Relaxed structures: In0.125Al0.5625Ga0.3125N/GaN on ZnO(10−10)

Each layer is strained to the substrate's lattice, and an alloy is one quasirandom cell.

Bulk In0.125Al0.5625Ga0.3125N, strained in its (10-10) plane (9 Al, 5 Ga, 2 In and 16 N atoms), relaxed in r2SCAN+rVV10:
32
Lattice="10.428 0 0 0 6.456 0 0 -3.228 5.4553" pbc="T T T"
N 6.022 1.489 0.858
N 0.741 1.604 0.918
In 3.892 1.596 0.918
Ga 9.172 1.584 0.898
N 0.722 4.849 0.904
Al 3.834 4.861 0.914
Ga 9.188 4.857 0.892
N 5.751 4.988 0.894
Al 1.269 -0.017 1.835
Al 6.54 -0.016 1.817
N 8.476 -0.021 1.845
Al 1.286 3.245 1.824
N 8.675 3.227 1.803
In 6.553 3.268 1.821
N 3.148 -0.127 1.856
N 3.203 3.353 1.87
Ga 3.888 -0.017 3.638
N 5.899 -0.04 3.633
Al 9.122 -0.005 3.639
Al 3.834 3.247 3.649
N 0.624 0.006 3.654
N 0.723 3.219 3.662
Ga 9.187 3.219 3.662
N 5.75 3.28 3.772
N 3.15 -1.635 4.412
Al 1.271 -1.606 4.524
Al 6.538 -1.63 4.535
N 8.474 -1.593 4.501
Al 1.305 1.605 4.536
N 3.233 1.639 4.542
Ga 6.472 1.638 4.547
N 8.478 1.581 4.513

A superlattice of the two layers (18 Al, 42 Ga, 4 In and 64 N atoms), relaxed in r2SCAN:
128
Lattice="10.428 0 0 0 6.456 0 0 0 21.8543" pbc="T T T"
N 5.996 1.47 0.88
In 3.875 1.599 0.904
Ga 9.179 1.58 0.931
Al 3.856 4.863 0.94
Ga 9.18 4.862 0.925
N 5.765 4.998 0.884
N 0.745 1.605 0.991
N 0.704 4.852 0.986
N 8.664 3.225 1.821
In 6.542 3.262 1.818
Al 6.543 6.435 1.833
Al 1.295 3.249 1.865
N 3.211 3.354 1.888
N 3.153 6.332 1.867
Al 1.275 6.438 1.88
N 8.472 6.439 1.875
N 5.898 6.413 3.647
N 0.626 0.007 3.688
N 0.722 3.221 3.693
Al 3.84 3.247 3.67
Ga 9.182 3.221 3.679
Ga 3.891 6.441 3.654
Al 9.122 6.451 3.662
N 5.756 3.279 3.782
N 3.155 4.822 4.439
N 8.478 1.581 4.527
Al 1.273 4.85 4.548
N 8.472 4.865 4.519
Al 1.305 1.606 4.558
N 3.234 1.639 4.562
Ga 6.474 1.633 4.561
Al 6.536 4.828 4.553
N 6.015 4.723 6.333
N 0.72 1.619 6.372
Al 3.839 1.632 6.388
Ga 9.184 1.626 6.358
N 5.754 1.75 6.365
N 0.746 4.835 6.393
In 3.884 4.826 6.412
Ga 9.17 4.815 6.369
Al 1.289 0.023 7.291
In 6.543 0.038 7.324
N 8.667 0.001 7.27
N 3.146 3.086 7.341
Al 1.268 3.205 7.295
Al 6.537 3.209 7.277
N 8.473 3.206 7.299
N 3.209 0.141 7.368
N 0.725 0.004 9.117
Ga 9.181 0.004 9.128
N 0.624 3.22 9.1
Ga 3.886 3.192 9.125
N 5.887 3.185 9.08
Al 9.117 3.214 9.088
Al 3.837 0.03 9.154
N 5.75 0.04 9.294
N 8.486 4.804 9.945
Al 1.287 1.625 9.98
N 3.195 1.592 10.02
Al 6.494 1.626 10.026
N 8.427 1.644 9.952
Al 1.288 4.828 9.963
Ga 6.498 4.828 10.012
N 3.21 4.861 9.953
N 0.654 1.615 11.763
Ga 3.906 1.615 11.824
N 5.881 1.632 11.806
Ga 9.115 1.619 11.795
N 0.671 4.84 11.757
Ga 3.892 4.842 11.799
N 5.86 4.829 11.844
Ga 9.128 4.835 11.798
Ga 1.296 0.001 12.685
Ga 6.509 0.005 12.71
Ga 1.294 3.226 12.691
N 3.258 3.23 12.708
Ga 6.515 3.227 12.731
N 8.481 3.229 12.708
N 3.262 6.454 12.711
N 8.478 6.454 12.692
N 0.656 0.001 14.534
Ga 3.906 0 14.544
Ga 9.122 0.001 14.538
N 0.658 3.227 14.538
Ga 3.905 3.228 14.542
Ga 9.125 3.227 14.546
N 5.872 0.004 14.553
N 5.868 3.226 14.562
Ga 1.3 1.613 15.446
N 3.262 1.615 15.441
N 8.48 1.613 15.446
Ga 1.299 4.843 15.442
N 3.26 4.842 15.429
Ga 6.517 4.841 15.446
N 8.48 4.843 15.441
Ga 6.515 1.616 15.454
N 0.66 1.616 17.297
Ga 3.904 1.616 17.282
N 5.87 1.621 17.291
Ga 9.126 1.616 17.289
N 0.655 4.841 17.287
Ga 3.909 4.842 17.258
N 5.873 4.838 17.283
Ga 9.123 4.84 17.282
Ga 1.302 3.234 18.202
N 3.265 3.245 18.163
Ga 6.516 3.231 18.197
N 8.48 3.23 18.195
N 3.261 6.441 18.155
Ga 1.301 6.451 18.195
Ga 6.518 6.455 18.165
N 8.481 6.454 18.183
N 5.872 0.004 19.987
Ga 3.909 3.249 19.999
Ga 9.123 3.239 20.04
N 0.655 6.44 20.044
Ga 3.906 6.438 19.988
Ga 9.127 6.443 20.023
N 0.654 3.245 20.052
N 5.881 3.229 20.05
N 3.212 1.615 20.758
Ga 1.277 1.612 20.933
Ga 6.557 1.587 20.9
N 8.523 1.607 20.936
Ga 6.493 4.875 20.933
Ga 1.317 4.845 20.972
N 3.285 4.844 20.975
N 8.469 4.847 20.956
